Relaxed structures from a DFT study of AlH2(acac) adsorbed on Cu(111)

They can include metastable forms and reference structures, such as a clean host or a free molecule. Learned potentials proposed many of the starting structures, and made any amorphous part.

A slab (AlC5Cu64H9O2), relaxed in rev-vdW-DF2 with the first 32 atoms held:
81
Lattice="10.2041 0 0 -5.102 8.837 0 0 0 25" pbc="T T F"
Cu 1.276 0.736 6
Cu 3.826 0.736 6
Cu 6.378 0.736 6
Cu 8.929 0.736 6
Cu 0 2.946 6
Cu 2.551 2.946 6
Cu 5.102 2.946 6
Cu 7.653 2.946 6
Cu -1.276 5.155 6
Cu 1.275 5.155 6
Cu 3.826 5.155 6
Cu 6.378 5.155 6
Cu -2.551 7.364 6
Cu 0 7.364 6
Cu 2.551 7.364 6
Cu 5.102 7.364 6
Cu 0 0 8.083
Cu 2.551 0 8.083
Cu 5.102 0 8.083
Cu 7.653 0 8.083
Cu -1.276 2.209 8.083
Cu 1.275 2.209 8.083
Cu 3.826 2.209 8.083
Cu 6.378 2.209 8.083
Cu -2.551 4.418 8.083
Cu 0 4.418 8.083
Cu 2.551 4.418 8.083
Cu 5.102 4.418 8.083
Cu -3.827 6.628 8.083
Cu -1.276 6.628 8.083
Cu 1.276 6.628 8.083
Cu 3.826 6.628 8.083
Cu -0.03 1.495 10.146
Cu 5.075 1.493 10.132
Cu -1.305 3.705 10.143
Cu 6.351 3.701 10.143
Cu 2.515 5.91 10.15
Cu 1.24 8.128 10.133
Cu 3.792 8.128 10.141
Cu 2.527 1.486 10.157
Cu 7.612 1.493 10.156
Cu 1.239 3.703 10.152
Cu 3.789 3.698 10.151
Cu -2.591 5.916 10.175
Cu -0.035 5.928 10.162
Cu 5.066 5.908 10.159
Cu -3.855 8.111 10.176
Cu -1.333 8.105 10.156
Cu 1.232 0.778 12.213
Cu 3.789 0.778 12.201
Cu 6.373 0.793 12.229
Cu 8.894 0.768 12.214
Cu -0.041 2.974 12.221
Cu 2.503 2.976 12.22
Cu 5.055 2.983 12.191
Cu 7.621 2.983 12.212
Cu 6.296 5.142 12.211
Cu -1.304 5.171 12.21
Cu 1.233 5.184 12.223
Cu 3.763 5.171 12.229
Cu -0.033 7.394 12.217
Cu 2.513 7.385 12.202
Cu 5.006 7.38 12.209
Cu -2.685 7.329 12.318
H 5.08 0.08 13.2
H -2.91 7.163 14.004
Al -1.514 8.107 14.261
H 4.234 3.277 15.227
O 3.33 0.728 15.315
H 2.388 7.105 15.324
O -0.313 7.31 15.366
C 4.359 1.282 15.892
C 0.603 8.044 15.934
C 5.546 0.583 16.16
C 4.215 2.734 16.192
C 1.866 7.332 16.275
H 6.372 1.128 16.614
H 3.231 2.93 16.642
H 1.638 6.366 16.747
H 5.017 3.116 16.832
H 2.531 7.927 16.911

A slab (AlC5Cu64H9O2), relaxed in rev-vdW-DF2 with the first 32 atoms held:
81
Lattice="10.2041 0 0 -5.102 8.837 0 0 0 25" pbc="T T F"
Cu 1.276 0.736 6
Cu 3.826 0.736 6
Cu 6.378 0.736 6
Cu 8.929 0.736 6
Cu 0 2.946 6
Cu 2.551 2.946 6
Cu 5.102 2.946 6
Cu 7.653 2.946 6
Cu -1.276 5.155 6
Cu 1.275 5.155 6
Cu 3.826 5.155 6
Cu 6.378 5.155 6
Cu -2.551 7.364 6
Cu 0 7.364 6
Cu 2.551 7.364 6
Cu 5.102 7.364 6
Cu 0 0 8.083
Cu 2.551 0 8.083
Cu 5.102 0 8.083
Cu 7.653 0 8.083
Cu -1.276 2.209 8.083
Cu 1.275 2.209 8.083
Cu 3.826 2.209 8.083
Cu 6.378 2.209 8.083
Cu -2.551 4.418 8.083
Cu 0 4.418 8.083
Cu 2.551 4.418 8.083
Cu 5.102 4.418 8.083
Cu -3.827 6.628 8.083
Cu -1.276 6.628 8.083
Cu 1.276 6.628 8.083
Cu 3.826 6.628 8.083
Cu 5.059 1.473 10.125
Cu -1.307 3.704 10.14
Cu 6.349 3.704 10.121
Cu -0.037 5.907 10.143
Cu -3.86 8.115 10.139
Cu -1.308 8.12 10.13
Cu -0.02 1.486 10.169
Cu 2.517 1.516 10.175
Cu 7.615 1.497 10.151
Cu 1.259 3.693 10.194
Cu 3.773 3.698 10.169
Cu -2.586 5.929 10.158
Cu 2.516 5.912 10.161
Cu 5.071 5.906 10.151
Cu 1.242 8.125 10.158
Cu 3.794 8.122 10.157
Cu 5.096 2.954 12.137
Cu 1.212 0.744 12.245
Cu 3.809 0.758 12.225
Cu 6.333 0.768 12.238
Cu 8.875 0.762 12.221
Cu -0.071 2.97 12.212
Cu 7.615 2.976 12.206
Cu -1.327 5.184 12.215
Cu 1.215 5.213 12.218
Cu 3.795 5.197 12.209
Cu 6.339 5.175 12.202
Cu -2.597 7.374 12.245
Cu -0.03 7.381 12.202
Cu 2.505 7.399 12.229
Cu 5.043 7.379 12.208
Cu 2.468 3.025 12.385
H 2.526 0.006 13.13
H 2.393 3.064 14.104
Al 3.965 2.387 14.227
H 7.701 4.08 15.138
O 4.013 0.95 15.349
O 5.067 3.405 15.269
H 0.222 7.406 15.293
C 6.118 2.86 15.805
C 5.15 0.59 15.87
C 6.22 1.48 16.048
C 7.242 3.792 16.105
C 0.157 7.985 16.234
H 7.147 1.096 16.47
H 6.854 4.716 16.556
H 8.01 3.34 16.742
H -0.758 7.657 16.746
H 1.041 7.768 16.844

A slab (AlC5Cu64H9O2), relaxed in rev-vdW-DF2 with the first 32 atoms held:
81
Lattice="10.2041 0 0 -5.102 8.837 0 0 0 25" pbc="T T F"
Cu 1.276 0.736 6
Cu 3.826 0.736 6
Cu 6.378 0.736 6
Cu 8.929 0.736 6
Cu 0 2.946 6
Cu 2.551 2.946 6
Cu 5.102 2.946 6
Cu 7.653 2.946 6
Cu -1.276 5.155 6
Cu 1.275 5.155 6
Cu 3.826 5.155 6
Cu 6.378 5.155 6
Cu -2.551 7.364 6
Cu 0 7.364 6
Cu 2.551 7.364 6
Cu 5.102 7.364 6
Cu 0 0 8.083
Cu 2.551 0 8.083
Cu 5.102 0 8.083
Cu 7.653 0 8.083
Cu -1.276 2.209 8.083
Cu 1.275 2.209 8.083
Cu 3.826 2.209 8.083
Cu 6.378 2.209 8.083
Cu -2.551 4.418 8.083
Cu 0 4.418 8.083
Cu 2.551 4.418 8.083
Cu 5.102 4.418 8.083
Cu -3.827 6.628 8.083
Cu -1.276 6.628 8.083
Cu 1.276 6.628 8.083
Cu 3.826 6.628 8.083
Cu -0.03 1.49 10.149
Cu 2.52 1.494 10.146
Cu 7.621 1.492 10.148
Cu 1.249 3.699 10.15
Cu 6.341 3.704 10.144
Cu -2.587 5.909 10.147
Cu -0.034 5.91 10.149
Cu 5.069 5.906 10.14
Cu 3.791 8.116 10.15
Cu 5.072 1.494 10.151
Cu -1.3 3.699 10.154
Cu 3.777 3.693 10.173
Cu 2.521 5.912 10.152
Cu -3.858 8.133 10.159
Cu -1.308 8.117 10.151
Cu 1.242 8.12 10.156
Cu 1.239 0.734 12.227
Cu 3.813 0.745 12.207
Cu 8.875 0.75 12.211
Cu 6.342 0.76 12.221
Cu -0.064 2.986 12.216
Cu 5.067 2.968 12.221
Cu 7.604 2.973 12.2
Cu -1.32 5.185 12.216
Cu 1.237 5.199 12.206
Cu 3.789 5.183 12.219
Cu 6.337 5.178 12.217
Cu -2.587 7.383 12.217
Cu -0.037 7.386 12.223
Cu 2.511 7.39 12.222
Cu 5.061 7.378 12.196
Cu 2.529 2.98 12.268
H 1.284 2.218 13.243
H 7.642 3.418 14.808
H 5.416 6.918 14.759
Al 1.594 2.213 14.989
O 1.282 0.501 15.483
O 0.007 2.895 15.534
H 2.874 2.879 15.618
C -5.013 8.833 15.627
C 9.129 0.779 15.657
C -1.076 2.183 15.662
C 5.135 7.351 15.742
H 8.174 0.268 15.759
C 7.865 2.957 15.793
H 4.138 6.984 16.011
H 7.012 2.333 16.083
H 8.003 3.786 16.503
H 5.888 7.001 16.463

A slab (AlC5Cu64H9O2), relaxed in rev-vdW-DF2 with the first 32 atoms held:
81
Lattice="10.2041 0 0 -5.102 8.837 0 0 0 25" pbc="T T F"
Cu 1.276 0.736 6
Cu 3.826 0.736 6
Cu 6.378 0.736 6
Cu 8.929 0.736 6
Cu 0 2.946 6
Cu 2.551 2.946 6
Cu 5.102 2.946 6
Cu 7.653 2.946 6
Cu -1.276 5.155 6
Cu 1.275 5.155 6
Cu 3.826 5.155 6
Cu 6.378 5.155 6
Cu -2.551 7.364 6
Cu 0 7.364 6
Cu 2.551 7.364 6
Cu 5.102 7.364 6
Cu 0 0 8.083
Cu 2.551 0 8.083
Cu 5.102 0 8.083
Cu 7.653 0 8.083
Cu -1.276 2.209 8.083
Cu 1.275 2.209 8.083
Cu 3.826 2.209 8.083
Cu 6.378 2.209 8.083
Cu -2.551 4.418 8.083
Cu 0 4.418 8.083
Cu 2.551 4.418 8.083
Cu 5.102 4.418 8.083
Cu -3.827 6.628 8.083
Cu -1.276 6.628 8.083
Cu 1.276 6.628 8.083
Cu 3.826 6.628 8.083
Cu 2.515 1.492 10.149
Cu 7.625 1.495 10.144
Cu 2.517 5.919 10.124
Cu -3.86 8.123 10.15
Cu 1.248 8.109 10.144
Cu -0.042 1.488 10.157
Cu 5.077 1.486 10.155
Cu -1.306 3.7 10.156
Cu 1.244 3.706 10.156
Cu 3.786 3.706 10.158
Cu 6.347 3.699 10.158
Cu -2.583 5.912 10.151
Cu -0.022 5.91 10.166
Cu 5.061 5.911 10.162
Cu -1.307 8.12 10.154
Cu 3.79 8.114 10.152
Cu 1.226 0.764 12.22
Cu 3.786 0.766 12.218
Cu 6.352 0.752 12.224
Cu 8.871 0.753 12.243
Cu 2.507 2.947 12.214
Cu -0.046 2.969 12.217
Cu 5.061 2.97 12.21
Cu 7.613 2.979 12.223
Cu -1.313 5.18 12.215
Cu 1.233 5.172 12.241
Cu 3.78 5.18 12.234
Cu 6.336 5.181 12.219
Cu -2.593 7.388 12.218
Cu -0.063 7.407 12.221
Cu 5.082 7.401 12.211
Cu 2.505 7.41 12.263
H 2.503 5.917 13.155
Al 2.275 8.792 14.514
H -0.737 5.627 15.011
H 5.164 5.551 15.112
H 7.378 1.39 15.217
O 0.889 7.797 15.212
O 3.599 7.771 15.284
C 0.981 6.619 15.741
C 3.454 6.59 15.793
C -0.317 5.925 15.991
C 2.205 5.996 16.025
C 4.722 5.856 16.081
H -1.036 6.622 16.443
H 2.183 4.995 16.452
H -0.204 5.028 16.611
H 5.445 6.528 16.563
H 4.563 4.959 16.69

A slab (AlC5Cu64H9O2), relaxed in rev-vdW-DF2 with the first 32 atoms held:
81
Lattice="10.2041 0 0 -5.102 8.837 0 0 0 25" pbc="T T F"
Cu 1.276 0.736 6
Cu 3.826 0.736 6
Cu 6.378 0.736 6
Cu 8.929 0.736 6
Cu 0 2.946 6
Cu 2.551 2.946 6
Cu 5.102 2.946 6
Cu 7.653 2.946 6
Cu -1.276 5.155 6
Cu 1.275 5.155 6
Cu 3.826 5.155 6
Cu 6.378 5.155 6
Cu -2.551 7.364 6
Cu 0 7.364 6
Cu 2.551 7.364 6
Cu 5.102 7.364 6
Cu 0 0 8.083
Cu 2.551 0 8.083
Cu 5.102 0 8.083
Cu 7.653 0 8.083
Cu -1.276 2.209 8.083
Cu 1.275 2.209 8.083
Cu 3.826 2.209 8.083
Cu 6.378 2.209 8.083
Cu -2.551 4.418 8.083
Cu 0 4.418 8.083
Cu 2.551 4.418 8.083
Cu 5.102 4.418 8.083
Cu -3.827 6.628 8.083
Cu -1.276 6.628 8.083
Cu 1.276 6.628 8.083
Cu 3.826 6.628 8.083
Cu -0.035 1.492 10.146
Cu 7.622 1.494 10.146
Cu -1.31 3.698 10.145
Cu 1.241 3.699 10.149
Cu 3.793 3.703 10.148
Cu 6.347 3.703 10.146
Cu 2.519 5.907 10.147
Cu -1.31 8.118 10.125
Cu 3.798 8.121 10.146
Cu 2.522 1.486 10.157
Cu 5.065 1.484 10.159
Cu -2.58 5.923 10.17
Cu -0.039 5.912 10.156
Cu 5.07 5.909 10.153
Cu -3.845 8.116 10.169
Cu 1.235 8.122 10.157
Cu 1.213 0.774 12.213
Cu 3.787 0.786 12.219
Cu 6.354 0.77 12.214
Cu 8.887 0.759 12.216
Cu -0.042 2.968 12.217
Cu 2.509 2.975 12.218
Cu 5.063 2.98 12.202
Cu 7.612 2.967 12.217
Cu -1.316 5.153 12.209
Cu 1.241 5.172 12.217
Cu 3.787 5.178 12.221
Cu 6.334 5.175 12.221
Cu -0.02 7.375 12.213
Cu 2.522 7.383 12.199
Cu 5.06 7.388 12.222
Cu -2.604 7.375 12.271
H -1.353 8.11 13.25
H 4.669 3.26 14.792
H 2.597 6.85 14.778
Al -1.595 7.934 14.996
O 3.769 0.808 15.523
O 0.018 7.293 15.51
H -2.844 7.21 15.623
C 1.078 8.037 15.646
C 6.136 0.602 15.66
C 4.948 1.349 15.652
H 7.076 1.141 15.759
C 4.961 2.832 15.774
C 2.366 7.301 15.766
H 5.946 3.227 16.047
H 3.2 7.951 16.054
H 4.197 3.156 16.495
H 2.258 6.466 16.473
